Relaxed structures: I-4 ZnIn2Se4(100) on Fd-3m ZnAl2O4(100)

1 cell of ZnIn2Se4(100) on 2 of ZnAl2O4(100), with [010] along [011]; the film is strained by −0.1% and −1.3% in the plane and +1.0% along its normal. The learned potential PET-MAD placed the film on the substrate, for up to three pairs of terminations. DFT then relaxed up to 6 Å on each side of the interface, with the rest of the substrate held and the rest of the film rigid, and the same atoms of each slab alone.

The interface (36 Al, 16 In, 72 O, 32 Se and 26 Zn atoms), relaxed in r2SCAN+rVV10:
182
Lattice="5.7 0 0 0 11.4001 0 0 0 56" pbc="T T F"
O 1.222 3.282 6.866
O 1.222 8.982 6.866
Al 5.586 4.091 7.447
O 4.199 5.044 7.358
Al 5.586 9.791 7.447
O 4.199 10.744 7.358
Zn 2.373 2.898 8.254
Zn 2.373 8.599 8.254
Al 4.188 5.674 9.08
Al 4.188 11.374 9.08
O 5.65 1.139 9.161
O 0.074 4.367 9.222
O 5.65 6.839 9.161
O 0.074 10.068 9.222
O 2.756 1.27 9.287
O 2.756 6.97 9.287
O 2.735 4.435 9.448
O 2.735 10.135 9.448
Al 1.321 0.015 9.507
Al 1.321 5.715 9.507
Zn 5.686 2.701 10.289
Zn 5.686 8.401 10.289
O 4.08 0.008 11.15
O 4.08 5.708 11.15
O 1.575 0.033 11.295
Al 2.866 1.433 11.312
Al 2.852 4.278 11.313
O 1.575 5.733 11.295
Al 2.866 7.133 11.312
Al 2.852 9.978 11.313
O 1.579 2.838 11.421
O 4.114 2.848 11.412
O 1.579 8.538 11.421
O 4.114 8.548 11.412
Zn 5.621 0 12.327
Zn 5.621 5.7 12.327
O 2.85 1.587 13.211
O 2.85 4.113 13.211
O 2.85 7.287 13.211
O 2.85 9.813 13.211
Al 1.425 2.85 13.326
Al 4.275 2.85 13.326
Al 1.425 8.55 13.326
Al 4.275 8.55 13.326
O 0 1.587 13.44
O 0 4.113 13.44
O 0 7.287 13.44
O 0 9.813 13.44
Zn 2.85 0 14.334
Zn 2.85 5.7 14.334
O 1.263 2.85 15.227
O 4.437 2.85 15.227
O 1.263 8.55 15.227
O 4.437 8.55 15.227
Al 0 1.425 15.341
Al 0 4.275 15.341
Al 0 7.125 15.341
Al 0 9.975 15.341
O 1.263 0 15.456
O 4.437 0 15.456
O 1.263 5.7 15.456
O 4.437 5.7 15.456
Zn 2.85 2.85 16.349
Zn 2.85 8.55 16.349
O 0 1.263 17.242
O 0 4.437 17.242
O 0 6.963 17.242
O 0 10.137 17.242
Al 1.425 0 17.356
Al 4.275 0 17.356
Al 1.425 5.7 17.356
Al 4.275 5.7 17.356
O 2.85 1.263 17.471
O 2.85 4.437 17.471
O 2.85 6.963 17.471
O 2.85 10.137 17.471
Zn 0 2.85 18.364
Zn 0 8.55 18.364
O 1.587 0 19.257
O 4.113 0 19.257
O 1.587 5.7 19.257
O 4.113 5.7 19.257
Al 2.85 1.425 19.372
Al 2.85 4.275 19.372
Al 2.85 7.125 19.372
Al 2.85 9.975 19.372
O 1.587 2.85 19.486
O 4.113 2.85 19.486
O 1.587 8.55 19.486
O 4.113 8.55 19.486
Zn 0.004 5.747 20.357
Zn 5.697 11.379 20.4
O 2.83 1.597 21.267
O 2.837 4.137 21.274
O 2.875 7.264 21.293
O 2.865 9.799 21.296
Al 1.422 2.852 21.381
Al 4.239 2.857 21.362
O 5.688 4.125 21.436
Al 1.432 8.536 21.394
Al 4.311 8.533 21.394
O 5.679 1.624 21.46
O 0.027 7.261 21.548
O 0.021 9.788 21.506
Zn 2.888 0.024 22.407
Zn 2.986 5.69 22.444
Al 5.656 4.29 23.241
Al 5.6 1.433 23.322
O 1.21 2.883 23.306
O 4.357 2.907 23.283
O 1.305 8.531 23.27
O 4.488 8.522 23.334
O 4.499 0.005 23.387
O 1.254 0.084 23.489
Al 0.037 7.119 23.549
Al 5.675 10.019 23.474
O 1.332 5.603 23.619
O 4.561 5.687 23.585
Zn 2.87 8.866 24.237
Zn 2.815 2.777 24.624
Al 1.435 0.034 25.304
O 0.29 10.07 25.315
Al 1.567 5.691 25.392
O 0.53 7.072 25.498
O 2.767 1.097 25.582
O 2.223 4.234 25.949
Se 5.618 1.907 25.978
Se 3.103 9.455 26.401
In 0.613 8.674 26.95
In 3.98 0.445 27.256
Zn 1.384 3.22 27.444
Se 5.258 4.558 28.475
Se 2.439 7.149 28.531
Se 2.331 1.573 28.924
Se 5.415 10.174 28.875
Zn 3.834 8.655 30.027
In 3.979 3.071 30.205
In 1.008 5.867 30.181
Se 2.381 10.171 31.376
Se 5.529 1.477 31.523
Se 5.082 7.217 31.653
Se 2.503 4.502 31.777
In 3.851 0.155 33.024
Zn 1.003 3.012 33.027
In 1.004 8.703 33.027
Se 5.2 4.501 34.27
Se 2.626 7.215 34.397
Se 2.232 1.517 34.534
Se 5.353 10.202 34.658
In 3.854 3.003 35.908
In 1.001 5.855 35.905
Zn 3.853 8.712 35.907
Se 2.35 10.201 37.151
Se 5.476 1.515 37.278
Se 5.082 7.217 37.415
Se 2.503 4.502 37.539
In 3.851 0.155 38.786
Zn 1.003 3.012 38.788
In 1.004 8.703 38.789
Se 5.2 4.501 40.031
Se 2.626 7.215 40.159
Se 2.232 1.517 40.296
Se 5.353 10.202 40.42
In 3.854 3.003 41.669
In 1.001 5.855 41.666
Zn 3.853 8.712 41.669
Se 2.35 10.201 42.912
Se 5.476 1.515 43.039
Se 5.082 7.217 43.176
Se 2.503 4.502 43.301
In 3.861 0.149 44.541
Zn 0.985 2.994 44.546
In 1.021 8.704 44.553
Se 5.37 4.61 45.838
Se 2.536 7.139 45.941
Se 2.232 1.489 46.077
Se 5.358 10.219 46.194
In 3.494 3.491 47.097
Zn 4.195 8.326 47.182
In 0.983 5.992 47.786
Se 2.362 4.303 49.148
Se 5.156 7.472 49.101

The strained slab of I-4 ZnIn2Se4(100) alone (16 In, 32 Se and 8 Zn atoms), relaxed in r2SCAN+rVV10:
56
Lattice="5.7 0 0 0 11.4001 0 0 0 38.4" pbc="T T F"
Se 5.393 1.766 7.445
Se 2.484 9.98 7.4
In 3.865 0.272 8.734
Zn 0.659 2.577 9.382
In 1.344 9.189 9.454
Se 5.194 4.488 10.353
Se 2.606 7.175 10.465
Se 2.325 1.396 10.617
Se 5.164 10.291 10.709
In 3.829 2.978 11.996
In 0.986 5.829 12.002
Zn 3.86 8.671 12
Se 2.337 10.177 13.244
Se 5.472 1.491 13.37
Se 5.074 7.196 13.507
Se 2.494 4.48 13.631
In 3.843 0.133 14.877
Zn 0.994 2.99 14.88
In 0.996 8.682 14.88
Se 5.191 4.48 16.123
Se 2.618 7.194 16.25
Se 2.224 1.496 16.387
Se 5.344 10.18 16.512
In 3.846 2.982 17.761
In 0.993 5.833 17.758
Zn 3.844 8.691 17.761
Se 2.341 10.18 19.004
Se 5.468 1.494 19.131
Se 5.074 7.196 19.268
Se 2.494 4.48 19.392
In 3.843 0.133 20.639
Zn 0.994 2.99 20.641
In 0.996 8.682 20.642
Se 5.191 4.48 21.885
Se 2.618 7.194 22.012
Se 2.224 1.496 22.149
Se 5.344 10.18 22.273
In 3.846 2.982 23.523
In 0.993 5.833 23.52
Zn 3.844 8.691 23.522
Se 2.341 10.18 24.766
Se 5.468 1.494 24.893
Se 5.074 7.196 25.03
Se 2.494 4.48 25.154
In 3.853 0.127 26.394
Zn 0.977 2.973 26.4
In 1.012 8.682 26.406
Se 5.361 4.589 27.692
Se 2.527 7.118 27.795
Se 2.223 1.468 27.93
Se 5.349 10.198 28.047
In 3.486 3.469 28.95
Zn 4.187 8.305 29.035
In 0.974 5.971 29.639
Se 2.353 4.282 31.002
Se 5.147 7.45 30.954

The interface (36 Al, 16 In, 72 O, 32 Se and 26 Zn atoms), relaxed in r2SCAN+rVV10:
182
Lattice="5.7 0 0 0 11.4001 0 0 0 56" pbc="T T F"
O 1.256 3.025 6.88
O 1.256 8.725 6.88
O 4.095 4.468 7.389
O 4.095 10.168 7.389
Al 5.627 3.745 7.556
Al 5.627 9.445 7.556
Zn 2.728 3.066 8.021
Zn 2.728 8.766 8.021
O 5.605 1.133 9.058
Al 4.187 5.597 9.117
O 5.605 6.833 9.058
Al 4.187 11.297 9.117
O 2.794 1.261 9.201
O 0.087 4.39 9.214
O 2.794 6.961 9.201
O 0.087 10.09 9.214
Al 1.339 0.062 9.428
O 2.712 4.457 9.445
Al 1.339 5.763 9.428
O 2.712 10.157 9.445
Zn 5.699 2.673 10.265
Zn 5.699 8.373 10.265
O 4.083 0.008 11.121
O 4.083 5.708 11.121
O 1.557 0.072 11.232
Al 2.865 1.448 11.246
O 1.557 5.772 11.232
Al 2.865 7.148 11.246
Al 2.824 4.289 11.283
Al 2.824 9.989 11.283
O 1.567 2.847 11.391
O 4.112 2.855 11.373
O 1.567 8.547 11.391
O 4.112 8.555 11.373
Zn 5.629 0.003 12.292
Zn 5.629 5.702 12.292
O 2.85 1.587 13.173
O 2.85 4.113 13.173
O 2.85 7.287 13.173
O 2.85 9.813 13.173
Al 1.425 2.85 13.288
Al 4.275 2.85 13.288
Al 1.425 8.55 13.288
Al 4.275 8.55 13.288
O 0 1.587 13.402
O 0 4.113 13.402
O 0 7.287 13.402
O 0 9.813 13.402
Zn 2.85 0 14.295
Zn 2.85 5.7 14.295
O 1.263 2.85 15.188
O 4.437 2.85 15.188
O 1.263 8.55 15.188
O 4.437 8.55 15.188
Al 0 1.425 15.303
Al 0 4.275 15.303
Al 0 7.125 15.303
Al 0 9.975 15.303
O 1.263 0 15.417
O 4.437 0 15.417
O 1.263 5.7 15.417
O 4.437 5.7 15.417
Zn 2.85 2.85 16.311
Zn 2.85 8.55 16.311
O 0 1.263 17.204
O 0 4.437 17.204
O 0 6.963 17.204
O 0 10.137 17.204
Al 1.425 0 17.318
Al 4.275 0 17.318
Al 1.425 5.7 17.318
Al 4.275 5.7 17.318
O 2.85 1.263 17.433
O 2.85 4.437 17.433
O 2.85 6.963 17.433
O 2.85 10.137 17.433
Zn 0 2.85 18.326
Zn 0 8.55 18.326
O 1.587 0 19.219
O 4.113 0 19.219
O 1.587 5.7 19.219
O 4.113 5.7 19.219
Al 2.85 1.425 19.333
Al 2.85 4.275 19.333
Al 2.85 7.125 19.333
Al 2.85 9.975 19.333
O 1.587 2.85 19.448
O 4.113 2.85 19.448
O 1.587 8.55 19.448
O 4.113 8.55 19.448
Zn 0.001 0.019 20.345
Zn 0.002 5.752 20.33
O 2.854 4.121 21.24
O 2.847 7.277 21.22
O 2.849 9.831 21.215
O 2.858 1.585 21.262
Al 4.278 8.557 21.333
Al 1.438 2.844 21.374
Al 4.281 2.846 21.356
Al 1.432 8.556 21.361
O 0.023 9.802 21.403
O 0.021 1.616 21.474
O 5.697 4.16 21.462
O 5.696 7.256 21.545
Zn 2.847 5.715 22.283
Zn 2.932 11.38 22.409
O 1.306 8.607 23.223
O 4.357 8.603 23.163
O 1.274 2.894 23.279
O 4.452 2.913 23.272
Al 5.69 4.328 23.297
Al 5.682 9.977 23.295
Al 5.668 1.436 23.405
O 4.577 11.389 23.37
Al 5.695 7.232 23.542
O 1.25 5.689 23.648
O 1.301 11.346 23.609
O 4.318 5.682 23.719
Zn 2.916 2.772 24.516
Zn 2.914 8.743 24.531
Al 2.743 5.715 24.945
Al 1.829 0.127 25.326
O 3.181 1.151 25.434
O 2.505 7.232 25.622
Se 5.32 8.434 25.734
O 2.685 4.216 25.763
Se 0.246 1.763 26.018
O 2.549 10.112 26.067
In 4.178 0.151 27.106
Zn 1.864 3.332 27.299
In 1.623 8.546 27.258
Se 0.188 4.737 28.433
Se 3.327 7.338 28.729
Se 2.858 1.719 28.799
Se 0.182 10.389 28.763
In 4.556 3.175 30.102
In 1.655 6.017 30.169
Zn 4.535 8.942 30.163
Se 2.979 10.398 31.381
Se 0.446 1.673 31.502
Se 0.043 7.383 31.642
Se 3.163 4.667 31.766
In 4.512 0.32 33.013
Zn 1.663 3.177 33.015
In 1.665 8.869 33.016
Se 0.16 4.667 34.259
Se 3.287 7.381 34.386
Se 2.893 1.683 34.523
Se 0.314 10.367 34.647
In 4.515 3.169 35.897
In 1.662 6.02 35.894
Zn 4.513 8.877 35.896
Se 3.01 10.367 37.14
Se 0.437 1.681 37.267
Se 0.043 7.383 37.404
Se 3.163 4.667 37.528
In 4.512 0.32 38.774
Zn 1.663 3.177 38.777
In 1.665 8.869 38.777
Se 0.16 4.667 40.02
Se 3.287 7.381 40.148
Se 2.893 1.683 40.285
Se 0.314 10.367 40.409
In 4.515 3.169 41.658
In 1.662 6.02 41.655
Zn 4.513 8.877 41.658
Se 3.01 10.367 42.901
Se 0.437 1.681 43.028
Se 0.043 7.383 43.165
Se 3.163 4.667 43.289
In 4.522 0.314 44.53
Zn 1.646 3.16 44.535
In 1.681 8.869 44.542
Se 0.33 4.776 45.827
Se 3.197 7.305 45.93
Se 2.892 1.655 46.066
Se 0.318 10.385 46.183
In 4.155 3.656 47.086
Zn 4.856 8.492 47.171
In 1.643 6.158 47.775
Se 3.022 4.469 49.137
Se 0.116 7.637 49.09
